Relaxed surfaces of GeIn2TeSe (P3m1)

Miller indices refer to the conventional cell with roughly a = 4.1 Å, c = 20.7 Å. A slab's termination, or an adsorbate's site, needn't be the most stable one. Unless it was free, the lattice is the bulk crystal's, which may come from another functional.

A (0001) slab (2 Ge, 4 In, 2 Se and 2 Te atoms), relaxed in r2SCAN+rVV10 with the first 4 atoms held:
10
Lattice="4.1271 0 0 -2.0636 3.5742 0 0 0 31.7835" pbc="T T F"
Ge 0 2.383 12.047
In 0 2.383 14.664
Te 0 0 16.136
Se 0 2.383 19.406
Te 0 0 7.168
In 2.064 1.191 8.639
Ge 2.064 1.191 11.256
In 0 0 20.616
In 0 0 23.408
Se 0 2.383 24.614

A (11-20) slab (12 Ge, 24 In, 12 Se and 12 Te atoms), relaxed in r2SCAN+rVV10:
60
Lattice="7.1484 0 0 0 20.6952 0 0 0 24.6578" pbc="T T F"
Te 3.16 3.628 6.495
In 3.418 19.178 6.461
Te 3.978 16.499 6.71
Ge 5.739 20.592 7.087
Se 5.866 7.749 7.224
In 5.467 2.462 7.314
Se 5.913 13.18 7.338
Ge 0.942 19.686 7.609
In 3.809 9.061 7.761
In 3.833 11.874 7.792
Te 0.513 17.189 8.584
Te 6.859 4.286 8.934
In 2.144 2.86 8.969
In 4.877 17.56 9.143
In 7.03 8.973 9.206
In 7.051 11.774 9.216
Se 2.207 7.662 9.281
Ge 4.611 20.204 9.327
Ge 2.182 0.274 9.385
Se 2.195 13.136 9.371
Te 3.319 4.342 11.141
Ge 5.872 0.389 11.26
In 5.802 3.009 11.272
Se 5.815 7.747 11.298
In 3.419 8.932 11.333
In 3.429 11.746 11.335
Se 5.821 12.936 11.315
Te 3.731 16.14 11.322
In 1.344 17.679 11.268
Ge 1.083 20.277 11.442
Ge 4.657 20.277 13.216
In 6.994 8.932 13.325
In 7.004 11.746 13.323
Se 2.247 12.936 13.342
Te 0.157 16.14 13.336
Ge 2.298 0.389 13.398
In 2.227 3.009 13.386
Se 2.241 7.747 13.36
In 4.918 17.679 13.39
Te 6.893 4.342 13.516
Ge 5.756 0.274 15.272
Se 5.769 13.136 15.287
Ge 1.037 20.204 15.331
Se 5.781 7.662 15.377
In 3.477 11.774 15.441
In 3.456 8.973 15.452
In 1.303 17.56 15.515
In 5.718 2.86 15.689
Te 3.284 4.286 15.724
Te 4.087 17.189 16.074
In 0.235 9.061 16.897
In 0.259 11.874 16.865
Ge 4.516 19.686 17.049
In 1.893 2.462 17.344
Se 2.339 13.18 17.32
Se 2.292 7.749 17.433
Ge 2.164 20.592 17.571
Te 0.403 16.499 17.948
Te 6.734 3.628 18.162
In 6.992 19.178 18.197

A (01-14) slab (8 Ge, 16 In, 8 Se and 8 Te atoms), relaxed in r2SCAN+rVV10 with the first 14 atoms held:
40
Lattice="4.1271 0 0 0 25.1533 0 0 0 26.2151" pbc="T T F"
Te 0 3.688 11.008
In 0 19.965 11.348
In 2.064 9.404 11.404
Ge 0 24.123 11.372
In 2.064 3.155 12.825
In 0 13.732 12.758
Ge 2.064 24.15 12.801
Se 0 9.087 13.071
Se 2.064 15.404 13.051
Te 2.064 19.433 13.164
Te 2.064 5.72 13.949
Ge 2.064 1.001 14.313
In 0 11.436 14.345
In 2.064 21.997 14.289
Se 2.064 10.694 7.504
Te 2.064 0.591 7.981
In 0 9.104 8.405
In 2.064 19.707 8.435
Ge 2.064 22.452 8.484
Te 0 17.891 9.353
Se 2.064 7.568 9.491
In 0 1.071 9.771
Ge 0 22.207 9.917
In 2.064 11.814 9.994
Se 0 13.475 10.071
Ge 0 0.94 15.61
In 2.064 15.593 15.699
In 0 5.215 15.801
Se 2.064 10.903 15.925
Se 0 17.133 16.257
Te 0 21.603 16.269
Ge 0 2.878 17.037
In 2.064 13.266 17.19
In 0 24.195 17.367
Te 0 7.187 17.873
Ge 2.064 2.595 18.428
In 2.064 5.373 18.849
Se 0 13.236 18.813
In 0 16.154 19.021
Te 2.064 24.91 19.159

A (10-18) slab (10 Ge, 20 In, 10 Se and 10 Te atoms), relaxed in r2SCAN+rVV10 with the first 20 atoms held:
50
Lattice="4.1271 0 0 0 35.297 0 0 0 24.978" pbc="T T F"
Te 0 3.715 11.361
Se 0 24.401 11.494
Se 0 33.245 11.521
Ge 2.064 11.4 11.819
In 0 15.83 11.844
In 2.064 26.074 11.774
In 2.064 5.541 11.853
Ge 0 9.971 11.878
In 0 30.606 11.94
Te 2.064 17.658 12.337
Te 2.064 0.819 13.457
Se 2.064 21.505 13.589
Se 2.064 30.349 13.617
In 0 2.646 13.949
Ge 0 8.504 13.915
In 2.064 12.934 13.939
In 0 23.179 13.869
Ge 2.064 7.076 13.973
In 2.064 27.711 14.035
Te 0 14.762 14.433
Te 0 9.699 6.88
Se 0 29.983 7.287
Ge 2.064 17.344 7.419
Te 2.064 23.798 7.47
In 2.064 11.21 7.966
In 0 2.38 8.233
Ge 0 16.334 8.325
In 2.064 31.349 8.259
Se 2.064 0.58 8.72
In 0 22.833 8.907
Te 2.064 6.638 9.157
Se 2.064 27.213 9.386
In 0 8.477 9.673
Ge 0 14.316 9.699
In 2.064 18.775 9.675
In 0 28.856 9.747
Ge 2.064 12.955 9.894
In 2.064 33.642 9.894
Te 0 20.581 10.479
Ge 2.064 5.059 15.329
In 2.064 34.237 15.421
Se 0 27.493 15.706
In 0 24.843 16.046
Ge 0 4.023 16.229
In 0 9.894 16.181
In 2.064 21.481 16.341
Te 2.064 11.786 16.574
Te 0 32.975 16.574
Se 0 20.297 17.191
Se 2.064 24.035 17.453
